Relaxed surfaces of Pt2GeGa (Pmn21)

Miller indices refer to the conventional cell with roughly a = 3.6 Å, b = 5.7 Å, c = 6.3 Å. A slab's termination, or an adsorbate's site, needn't be the most stable one. Unless it was free, the lattice is the bulk crystal's, which may come from another functional.

A (101) slab (6 Ga, 6 Ge and 12 Pt atoms), relaxed in RPBE with the first 8 atoms held:
24
Lattice="5.7195 0 0 0 7.3818 0 0 0 22.7805" pbc="T T F"
Ga 2.523 3.187 10.322
Ga 3.196 6.878 10.322
Pt 1.401 1.054 11.231
Pt 4.318 4.745 11.231
Pt 4.289 1.636 11.57
Pt 1.43 5.327 11.57
Ge 0.392 3.159 12.458
Ge 5.327 6.85 12.458
Ga 3.224 1.388 7.376
Ga 2.495 5.079 7.376
Pt 1.368 2.928 8.106
Pt 4.351 6.619 8.106
Pt 4.268 3.509 8.276
Pt 1.452 7.2 8.276
Ge 5.378 1.372 9.177
Ge 0.341 5.063 9.177
Ga 2.541 1.28 13.583
Ga 3.178 4.971 13.583
Pt 4.356 2.861 14.504
Pt 1.363 6.552 14.504
Pt 1.464 3.404 14.692
Pt 4.255 7.095 14.692
Ge 0.385 1.266 15.578
Ge 5.335 4.957 15.578

A (101) slab (6 Ga, 6 Ge and 12 Pt atoms), relaxed in RPBE with the first 12 atoms held:
24
Lattice="5.7195 0 0 0 7.3818 0 0 0 22.7805" pbc="T T F"
Ga 3.224 1.388 6.126
Ga 2.495 5.079 6.126
Pt 1.368 2.928 6.856
Pt 4.351 6.619 6.856
Pt 4.268 3.509 7.026
Pt 1.452 7.2 7.026
Ge 5.378 1.372 7.927
Ge 0.341 5.063 7.927
Ga 2.523 3.187 9.072
Ga 3.196 6.878 9.072
Pt 1.401 1.054 9.981
Pt 4.318 4.745 9.981
Pt 4.273 1.575 10.222
Pt 1.447 5.266 10.222
Ge 0.294 3.15 11.185
Ge 5.425 6.841 11.185
Ga 2.54 1.292 12.32
Ga 3.18 4.983 12.32
Pt 4.346 2.862 13.239
Pt 1.374 6.553 13.239
Pt 1.448 3.421 13.388
Pt 4.272 7.112 13.388
Ge 0.393 1.279 14.314
Ge 5.327 4.97 14.314

A (101) slab (6 Ga, 6 Ge and 12 Pt atoms), relaxed in RPBE with the first 12 atoms held:
24
Lattice="5.7195 0 0 0 7.3818 0 0 0 22.7805" pbc="T T F"
Ge 0.385 1.266 5.952
Ge 5.335 4.957 5.952
Pt 1.464 3.404 6.838
Pt 4.255 7.095 6.838
Pt 4.356 2.861 7.027
Pt 1.363 6.552 7.027
Ga 2.541 1.28 7.947
Ga 3.178 4.971 7.947
Ge 0.392 3.159 9.072
Ge 5.327 6.85 9.072
Pt 4.289 1.636 9.96
Pt 1.43 5.327 9.96
Pt 1.39 1.078 10.221
Pt 4.33 4.769 10.221
Ga 2.58 3.198 11.144
Ga 3.139 6.889 11.144
Ge 5.374 1.37 12.336
Ge 0.345 5.06 12.336
Pt 4.273 3.512 13.229
Pt 1.447 7.203 13.229
Pt 1.384 2.924 13.359
Pt 4.336 6.615 13.359
Ga 3.225 1.384 14.116
Ga 2.494 5.075 14.116

A (101) slab with O added as an adsorbate (12 Ga, 12 Ge, 1 O and 24 Pt atoms), relaxed in RPBE with the first 24 atoms held:
49
Lattice="5.7195 7.3818 0 -5.7195 7.3818 0 0 0 22.7805" pbc="T T F"
Ga -3.224 5.079 6.126
Ga 2.495 5.079 6.126
Ga -2.495 8.77 6.126
Ga 3.224 8.77 6.126
Pt 1.368 2.928 6.856
Pt -1.368 6.619 6.856
Pt 4.351 6.619 6.856
Pt 1.368 10.31 6.856
Pt -1.452 3.509 7.026
Pt -4.268 7.2 7.026
Pt 1.452 7.2 7.026
Pt -1.452 10.891 7.026
Ge -0.341 1.372 7.927
Ge 0.341 5.063 7.927
Ge -0.341 8.754 7.927
Ge 0.341 12.445 7.927
Ga -2.523 6.878 9.072
Ga 3.196 6.878 9.072
Ga -3.196 10.569 9.072
Ga 2.523 10.569 9.072
Pt -1.401 4.745 9.981
Pt -4.318 8.436 9.981
Pt 1.401 8.436 9.981
Pt -1.401 12.127 9.981
Pt 1.44 5.291 10.202
Pt -1.461 8.958 10.235
Pt 4.266 8.956 10.222
Pt 1.45 12.636 10.226
Ge 0.312 3.143 11.189
Ge -0.314 6.844 11.191
Ge 0.29 10.519 11.177
Ge -0.269 14.242 11.17
Ga 3.079 4.926 12.275
Ga -2.627 4.991 12.301
Ga 2.579 8.661 12.286
Ga -3.214 8.684 12.391
Pt -1.38 2.973 13.13
Pt -4.39 6.598 13.242
Pt 1.339 6.62 13.252
Pt 4.215 6.996 13.331
Pt -1.402 10.247 13.316
Pt 1.437 3.393 13.377
Pt -1.482 7.037 13.412
Pt 1.45 10.664 13.398
Ge -0.335 12.278 14.276
Ge -0.371 4.912 14.358
Ge 0.316 8.617 14.422
Ge -5.564 7.392 15.393
O -0.244 13.001 15.951

A (101) slab with O added as an adsorbate (12 Ga, 12 Ge, 1 O and 24 Pt atoms), relaxed in RPBE with the first 24 atoms held:
49
Lattice="5.7195 7.3818 0 -5.7195 7.3818 0 0 0 22.7805" pbc="T T F"
Ge 0.385 1.266 5.952
Ge -0.385 4.957 5.952
Ge 0.385 8.648 5.952
Ge -0.385 12.339 5.952
Pt 1.464 3.404 6.838
Pt -1.464 7.095 6.838
Pt 4.255 7.095 6.838
Pt 1.464 10.786 6.838
Pt -1.363 2.861 7.027
Pt -4.356 6.552 7.027
Pt 1.363 6.552 7.027
Pt -1.363 10.243 7.027
Ga -2.541 4.971 7.947
Ga 3.178 4.971 7.947
Ga -3.178 8.662 7.947
Ga 2.541 8.662 7.947
Ge 0.392 3.159 9.072
Ge -0.392 6.85 9.072
Ge 0.392 10.541 9.072
Ge -0.392 14.231 9.072
Pt 1.43 5.327 9.96
Pt -1.43 9.018 9.96
Pt 4.289 9.018 9.96
Pt 1.43 12.709 9.96
Pt -1.378 4.772 10.164
Pt -4.317 8.455 10.222
Pt 1.39 8.464 10.223
Pt -1.394 12.147 10.217
Ga 2.518 3.251 11.143
Ga -2.533 6.873 11.135
Ga 3.126 6.86 11.127
Ga 2.628 10.583 11.16
Ge -0.425 1.361 12.332
Ge -0.356 8.714 12.302
Ge 0.25 12.424 12.271
Pt 1.372 7.06 13.027
Pt -4.295 7.163 13.102
Pt -1.504 10.856 13.248
Pt 1.285 2.921 13.282
Pt 1.35 10.337 13.313
Pt 4.287 6.604 13.373
Pt -1.509 3.414 13.479
Pt -1.427 6.631 13.45
Ga -3.309 5.087 14.106
Ga 3.019 8.631 14.137
Ga -2.603 8.77 14.056
Ge 0.343 5.044 14.186
Ga 2.935 5.02 14.737
O 1.358 5.041 15.739

A (101) slab with O added as an adsorbate (12 Ga, 12 Ge, 1 O and 24 Pt atoms), relaxed in RPBE with the first 24 atoms held:
49
Lattice="5.7195 7.3818 0 -5.7195 7.3818 0 0 0 22.7805" pbc="T T F"
Ga -3.224 5.079 6.126
Ga 2.495 5.079 6.126
Ga -2.495 8.77 6.126
Ga 3.224 8.77 6.126
Pt 1.368 2.928 6.856
Pt -1.368 6.619 6.856
Pt 4.351 6.619 6.856
Pt 1.368 10.31 6.856
Pt -1.452 3.509 7.026
Pt -4.268 7.2 7.026
Pt 1.452 7.2 7.026
Pt -1.452 10.891 7.026
Ge -0.341 1.372 7.927
Ge 0.341 5.063 7.927
Ge -0.341 8.754 7.927
Ge 0.341 12.445 7.927
Ga -2.523 6.878 9.072
Ga 3.196 6.878 9.072
Ga -3.196 10.569 9.072
Ga 2.523 10.569 9.072
Pt -1.401 4.745 9.981
Pt -4.318 8.436 9.981
Pt 1.401 8.436 9.981
Pt -1.401 12.127 9.981
Pt 1.451 5.26 10.223
Pt -1.446 8.95 10.227
Pt 4.269 8.964 10.21
Pt 1.445 12.639 10.23
Ge 0.285 3.148 11.189
Ge -0.299 6.831 11.181
Ge 0.297 10.531 11.186
Ge -0.31 14.218 11.18
Ga 3.174 4.949 12.326
Ga -2.553 4.961 12.308
Ga 2.549 8.644 12.322
Ga -3.185 8.657 12.332
Pt -4.364 6.532 13.227
Pt 1.357 6.522 13.228
Pt -1.362 10.223 13.208
Pt -1.386 2.861 13.268
Pt 1.429 3.391 13.395
Pt -1.463 7.068 13.385
Pt 4.255 7.064 13.365
Pt 1.466 10.754 13.392
Ge 0.369 1.226 14.284
Ge -0.396 4.954 14.338
Ge 0.373 8.635 14.278
Ge -0.325 12.309 14.428
O -0.642 12.424 16.079

A (101) slab (12 Ga, 12 Ge and 24 Pt atoms), relaxed in RPBE with the first 24 atoms held:
48
Lattice="5.7195 7.3818 0 -5.7195 7.3818 0 0 0 22.7805" pbc="T T F"
Ge 0.385 1.266 5.952
Ge -0.385 4.957 5.952
Ge 0.385 8.648 5.952
Ge -0.385 12.339 5.952
Pt 1.464 3.404 6.838
Pt -1.464 7.095 6.838
Pt 4.255 7.095 6.838
Pt 1.464 10.786 6.838
Pt -1.363 2.861 7.027
Pt -4.356 6.552 7.027
Pt 1.363 6.552 7.027
Pt -1.363 10.243 7.027
Ga -2.541 4.971 7.947
Ga 3.178 4.971 7.947
Ga -3.178 8.662 7.947
Ga 2.541 8.662 7.947
Ge 0.392 3.159 9.072
Ge -0.392 6.85 9.072
Ge 0.392 10.541 9.072
Ge -0.392 14.231 9.072
Pt 1.43 5.327 9.96
Pt -1.43 9.018 9.96
Pt 4.289 9.018 9.96
Pt 1.43 12.709 9.96
Pt -1.367 4.772 10.175
Pt -4.315 8.448 10.216
Pt 1.39 8.451 10.228
Pt -1.407 12.155 10.219
Ga -2.527 6.871 11.145
Ga 2.611 10.598 11.135
Ga 2.484 3.238 11.161
Ga 3.081 6.864 11.187
Ge -0.359 1.457 12.295
Ge -0.303 8.666 12.288
Ge 0.253 12.441 12.287
Pt -4.287 7.221 13.105
Pt -1.454 10.78 13.161
Pt 1.442 7.167 13.325
Pt 1.373 10.317 13.304
Pt 1.35 2.949 13.433
Pt -1.419 3.497 13.376
Pt -1.338 6.614 13.428
Pt 4.353 6.727 13.36
Ga -3.287 5.103 13.971
Ga 2.659 5.058 14.023
Ga -2.54 8.725 14.115
Ga 3.154 8.784 14.222
Ge 0.187 5.03 14.596

A (101) slab (12 Ga, 12 Ge and 24 Pt atoms), relaxed in RPBE with the first 24 atoms held:
48
Lattice="5.7195 7.3818 0 -5.7195 7.3818 0 0 0 22.7805" pbc="T T F"
Ga -3.224 5.079 6.126
Ga 2.495 5.079 6.126
Ga -2.495 8.77 6.126
Ga 3.224 8.77 6.126
Pt 1.368 2.928 6.856
Pt -1.368 6.619 6.856
Pt 4.351 6.619 6.856
Pt 1.368 10.31 6.856
Pt -1.452 3.509 7.026
Pt -4.268 7.2 7.026
Pt 1.452 7.2 7.026
Pt -1.452 10.891 7.026
Ge -0.341 1.372 7.927
Ge 0.341 5.063 7.927
Ge -0.341 8.754 7.927
Ge 0.341 12.445 7.927
Ga -2.523 6.878 9.072
Ga 3.196 6.878 9.072
Ga -3.196 10.569 9.072
Ga 2.523 10.569 9.072
Pt -1.401 4.745 9.981
Pt -4.318 8.436 9.981
Pt 1.401 8.436 9.981
Pt -1.401 12.127 9.981
Pt 1.445 5.29 10.199
Pt 4.269 8.948 10.238
Pt 1.443 12.647 10.231
Pt -1.452 8.949 10.254
Ge 0.329 3.139 11.183
Ge -0.29 6.845 11.189
Ge 0.299 10.533 11.184
Ge -0.304 14.235 11.212
Ga 3.103 4.929 12.282
Ga -2.561 4.963 12.281
Ga 2.578 8.679 12.303
Ga -3.232 8.616 12.372
Pt -1.346 2.945 13.132
Pt -4.371 6.498 13.171
Pt -1.404 10.198 13.225
Pt 1.378 6.624 13.28
Pt 1.469 3.365 13.369
Pt -1.434 7.037 13.402
Pt 4.209 6.97 13.405
Pt 1.432 10.746 13.408
Ge -0.331 4.896 14.333
Ge 0.337 8.65 14.421
Ge -0.518 12.142 14.494
Ge -5.443 7.084 15.295

A (101) slab with CO added as an adsorbate (1 C, 12 Ga, 12 Ge, 1 O and 24 Pt atoms), relaxed in RPBE with the first 24 atoms held:
50
Lattice="5.7195 7.3818 0 -5.7195 7.3818 0 0 0 22.7805" pbc="T T F"
Ga -3.224 5.079 6.126
Ga 2.495 5.079 6.126
Ga -2.495 8.77 6.126
Ga 3.224 8.77 6.126
Pt 1.368 2.928 6.856
Pt -1.368 6.619 6.856
Pt 4.351 6.619 6.856
Pt 1.368 10.31 6.856
Pt -1.452 3.509 7.026
Pt -4.268 7.2 7.026
Pt 1.452 7.2 7.026
Pt -1.452 10.891 7.026
Ge -0.341 1.372 7.927
Ge 0.341 5.063 7.927
Ge -0.341 8.754 7.927
Ge 0.341 12.445 7.927
Ga -2.523 6.878 9.072
Ga 3.196 6.878 9.072
Ga -3.196 10.569 9.072
Ga 2.523 10.569 9.072
Pt -1.401 4.745 9.981
Pt -4.318 8.436 9.981
Pt 1.401 8.436 9.981
Pt -1.401 12.127 9.981
Pt 1.452 5.262 10.222
Pt -1.431 8.958 10.223
Pt 4.27 8.966 10.213
Pt 1.42 12.668 10.248
Ge 0.304 3.14 11.178
Ge -0.31 6.834 11.166
Ge 0.321 10.54 11.166
Ge -0.349 14.241 11.309
Ga -2.508 4.975 12.306
Ga 3.255 5.03 12.327
Ga 2.616 8.633 12.29
Ga -3.157 8.699 12.285
Pt 1.369 6.517 13.134
Pt -1.312 2.852 13.225
Pt -4.307 6.554 13.23
Pt -1.323 10.261 13.199
Pt 1.498 3.47 13.343
Pt -1.451 7.125 13.382
Pt 1.531 10.75 13.358
Pt 4.297 7.17 13.697
Ge 0.407 8.63 14.234
Ge -0.378 4.959 14.298
Ge -0.22 12.289 14.318
Ge 0.677 1.321 14.433
C 3.659 7.423 15.492
O 3.287 7.555 16.579

A (101) slab with CO added as an adsorbate (1 C, 12 Ga, 12 Ge, 1 O and 24 Pt atoms), relaxed in RPBE with the first 24 atoms held:
50
Lattice="5.7195 7.3818 0 -5.7195 7.3818 0 0 0 22.7805" pbc="T T F"
Ge 0.385 1.266 5.952
Ge -0.385 4.957 5.952
Ge 0.385 8.648 5.952
Ge -0.385 12.339 5.952
Pt 1.464 3.404 6.838
Pt -1.464 7.095 6.838
Pt 4.255 7.095 6.838
Pt 1.464 10.786 6.838
Pt -1.363 2.861 7.027
Pt -4.356 6.552 7.027
Pt 1.363 6.552 7.027
Pt -1.363 10.243 7.027
Ga -2.541 4.971 7.947
Ga 3.178 4.971 7.947
Ga -3.178 8.662 7.947
Ga 2.541 8.662 7.947
Ge 0.392 3.159 9.072
Ge -0.392 6.85 9.072
Ge 0.392 10.541 9.072
Ge -0.392 14.231 9.072
Pt 1.43 5.327 9.96
Pt -1.43 9.018 9.96
Pt 4.289 9.018 9.96
Pt 1.43 12.709 9.96
Pt -1.418 4.734 10.232
Pt -4.315 8.452 10.224
Pt 1.395 8.461 10.228
Pt -1.384 12.141 10.218
Ga -2.55 6.876 11.124
Ga 3.156 6.885 11.122
Ga -3.144 10.583 11.132
Ga 2.522 10.564 11.289
Ge -0.298 1.353 12.297
Ge 0.377 5.036 12.302
Ge -0.266 8.77 12.313
Ge 0.4 12.415 12.315
Pt -1.42 3.51 13.186
Pt -4.232 7.184 13.187
Pt 1.484 7.187 13.212
Pt -1.419 10.905 13.152
Pt -1.32 6.614 13.328
Pt 4.364 6.57 13.319
Pt 1.412 2.903 13.364
Pt 1.37 10.306 13.818
Ga -2.456 8.756 14.034
Ga -3.131 5.115 14.134
Ga 2.513 5.055 14.115
Ga 3.334 8.727 14.059
C 0.75 10.119 15.622
O 0.374 10.02 16.714

A (101) slab with CO added as an adsorbate (1 C, 12 Ga, 12 Ge, 1 O and 24 Pt atoms), relaxed in RPBE with the first 24 atoms held:
50
Lattice="5.7195 7.3818 0 -5.7195 7.3818 0 0 0 22.7805" pbc="T T F"
Ga -3.224 5.079 6.126
Ga 2.495 5.079 6.126
Ga -2.495 8.77 6.126
Ga 3.224 8.77 6.126
Pt 1.368 2.928 6.856
Pt -1.368 6.619 6.856
Pt 4.351 6.619 6.856
Pt 1.368 10.31 6.856
Pt -1.452 3.509 7.026
Pt -4.268 7.2 7.026
Pt 1.452 7.2 7.026
Pt -1.452 10.891 7.026
Ge -0.341 1.372 7.927
Ge 0.341 5.063 7.927
Ge -0.341 8.754 7.927
Ge 0.341 12.445 7.927
Ga -2.523 6.878 9.072
Ga 3.196 6.878 9.072
Ga -3.196 10.569 9.072
Ga 2.523 10.569 9.072
Pt -1.401 4.745 9.981
Pt -4.318 8.436 9.981
Pt 1.401 8.436 9.981
Pt -1.401 12.127 9.981
Pt 1.444 5.295 10.222
Pt -1.451 8.977 10.232
Pt 4.292 8.986 10.235
Pt 1.442 12.678 10.216
Ge 0.318 10.544 11.131
Ge 0.33 3.174 11.245
Ge -0.329 6.839 11.199
Ge -0.308 14.24 11.155
Ga -2.59 4.956 12.314
Ga 3.143 4.979 12.29
Ga -3.141 8.706 12.285
Ga 2.493 8.69 12.308
Pt -1.4 2.837 13.197
Pt -4.355 6.609 13.211
Pt 1.335 6.559 13.245
Pt 4.221 7.099 13.34
Pt -1.493 7.095 13.41
Pt 1.318 10.808 13.379
Pt 1.44 3.444 13.635
Pt -1.52 10.266 13.687
Ge 0.256 1.246 14.334
Ge -0.495 4.964 14.383
Ge 0.381 8.621 14.352
Ge -0.335 12.461 14.355
C -2.943 10.625 15.165
O -2.865 10.626 16.342
